Relaxed structures: Ti3N

In Ti3N, every Ti atom was replaced by Nb, Mo or Hf. Each began in the structure of Ti3N, and the atoms and the lattice relaxed within its symmetry.

Ti3N (R-3c), relaxed in BLYP (VASP):
{"group": "R-3c", "cell": {"a": 5.202, "c": 14.651}, "sites": [["N", "6b", 0, 0, 0], ["Ti", "18e", 0, 0.3465, 0.75]]}

Ti3N (R-3c), relaxed in vdW-DF3-opt2 (Quantum ESPRESSO):
{"group": "R-3c", "cell": {"a": 5.109, "c": 14.438}, "sites": [["N", "6b", 0, 0, 0], ["Ti", "18e", 0, 0.344, 0.75]]}

Ti3N (R-3c), relaxed in r2SCAN+SOC (our DFT code):
{"group": "R-3c", "cell": {"a": 5.132, "c": 14.481}, "sites": [["N", "6b", 0, 0, 0], ["Ti", "18e", 0, 0.3463, 0.25]]}

Ti3N (R-3c), relaxed in HISS (our DFT code):
{"group": "R-3c", "cell": {"a": 5.089, "c": 14.374}, "sites": [["N", "6b", 0, 0, 0], ["Ti", "18e", 0, 0.3471, 0.75]]}

Nb3N (R-3c), unstable to distortion according to a learned potential, relaxed in r2SCAN (our DFT code):
{"group": "R-3c", "cell": {"a": 5.256, "c": 14.936}, "sites": [["N", "6b", 0, 0, 0], ["Nb", "18e", 0, 0.3333, 0.75]]}

Nb3N (R-3c), unstable to distortion according to a learned potential, relaxed in PBEsol (our DFT code):
{"group": "R-3c", "cell": {"a": 5.219, "c": 14.813}, "sites": [["N", "6b", 0, 0, 0], ["Nb", "18e", 0, 0.3332, 0.25]]}

Nb3N (R-3c), unstable to distortion according to a learned potential, relaxed in r2SCAN+SOC (our DFT code):
{"group": "R-3c", "cell": {"a": 5.256, "c": 14.938}, "sites": [["N", "6b", 0, 0, 0], ["Nb", "18e", 0, 0.3332, 0.75]]}

Nb3N (R-3c), unstable to distortion according to a learned potential, relaxed in HSE06 (our DFT code):
{"group": "R-3c", "cell": {"a": 5.222, "c": 14.899}, "sites": [["N", "6b", 0, 0, 0], ["Nb", "18e", 0, 0.3341, 0.75]]}

Nb3N (R-3c), unstable to distortion according to a learned potential, relaxed in HISS (our DFT code):
{"group": "R-3c", "cell": {"a": 5.212, "c": 14.888}, "sites": [["N", "6b", 0, 0, 0], ["Nb", "18e", 0, 0.3343, 0.25]]}

Mo3N (R-3c), relaxed in r2SCAN (our DFT code):
{"group": "R-3c", "cell": {"a": 5.07, "c": 14.162}, "sites": [["Mo", "18e", 0, 0.3277, 0.25], ["N", "6b", 0, 0, 0]]}

Mo3N (R-3c), relaxed in PBEsol (our DFT code):
{"group": "R-3c", "cell": {"a": 5.039, "c": 14.081}, "sites": [["Mo", "18e", 0, 0.3279, 0.75], ["N", "6b", 0, 0, 0]]}

Mo3N (R-3c), relaxed in r2SCAN+SOC (our DFT code):
{"group": "R-3c", "cell": {"a": 5.069, "c": 14.169}, "sites": [["Mo", "18e", 0, 0.3278, 0.75], ["N", "6b", 0, 0, 0]]}

Mo3N (R-3c), relaxed in HSE06 (our DFT code):
{"group": "R-3c", "cell": {"a": 5.034, "c": 14.099}, "sites": [["Mo", "18e", 0, 0.3297, 0.25], ["N", "6b", 0, 0, 0]]}

Mo3N (R-3c), relaxed in HISS (our DFT code):
{"group": "R-3c", "cell": {"a": 5.015, "c": 14.064}, "sites": [["Mo", "18e", 0, 0.3299, 0.75], ["N", "6b", 0, 0, 0]]}

Hf3N (R-3c), relaxed in BLYP (VASP):
{"group": "R-3c", "cell": {"a": 5.64, "c": 15.695}, "sites": [["Hf", "18e", 0, 0.3463, 0.25], ["N", "6b", 0, 0, 0]]}

Hf3N (R-3c), relaxed in vdW-DF3-opt2 (Quantum ESPRESSO):
{"group": "R-3c", "cell": {"a": 5.53, "c": 15.423}, "sites": [["Hf", "18e", 0, 0.3436, 0.75], ["N", "6b", 0, 0, 0]]}

Hf3N (R-3c), relaxed in r2SCAN+SOC (our DFT code):
{"group": "R-3c", "cell": {"a": 5.557, "c": 15.515}, "sites": [["Hf", "18e", 0, 0.3451, 0.25], ["N", "6b", 0, 0, 0]]}

Hf3N (R-3c), relaxed in HISS (our DFT code):
{"group": "R-3c", "cell": {"a": 5.566, "c": 15.549}, "sites": [["Hf", "18e", 0, 0.3469, 0.25], ["N", "6b", 0, 0, 0]]}

Mo3N (R-3c), held on the lattice of Ti3N, relaxed in r2SCAN (our DFT code):
{"group": "R-3c", "cell": {"a": 5.132, "c": 14.481}, "sites": [["Mo", "18e", 0, 0.331, 0.25], ["N", "6b", 0, 0, 0]]}

Mo3N (R-3c), held on the lattice of Ti3N, relaxed in PBEsol (our DFT code):
{"group": "R-3c", "cell": {"a": 5.086, "c": 14.382}, "sites": [["Mo", "18e", 0, 0.3308, 0.75], ["N", "6b", 0, 0, 0]]}

Mo3N (R-3c), held on the lattice of Ti3N, relaxed in r2SCAN+SOC (our DFT code):
{"group": "R-3c", "cell": {"a": 5.132, "c": 14.481}, "sites": [["Mo", "18e", 0, 0.3311, 0.75], ["N", "6b", 0, 0, 0]]}

Mo3N (R-3c), held on the lattice of Ti3N, relaxed in HSE06 (our DFT code):
{"group": "R-3c", "cell": {"a": 5.104, "c": 14.428}, "sites": [["Mo", "18e", 0, 0.3334, 0.25], ["N", "6b", 0, 0, 0]]}

Mo3N (R-3c), held on the lattice of Ti3N, relaxed in HISS (our DFT code):
{"group": "R-3c", "cell": {"a": 5.089, "c": 14.373}, "sites": [["Mo", "18e", 0, 0.3337, 0.75], ["N", "6b", 0, 0, 0]]}
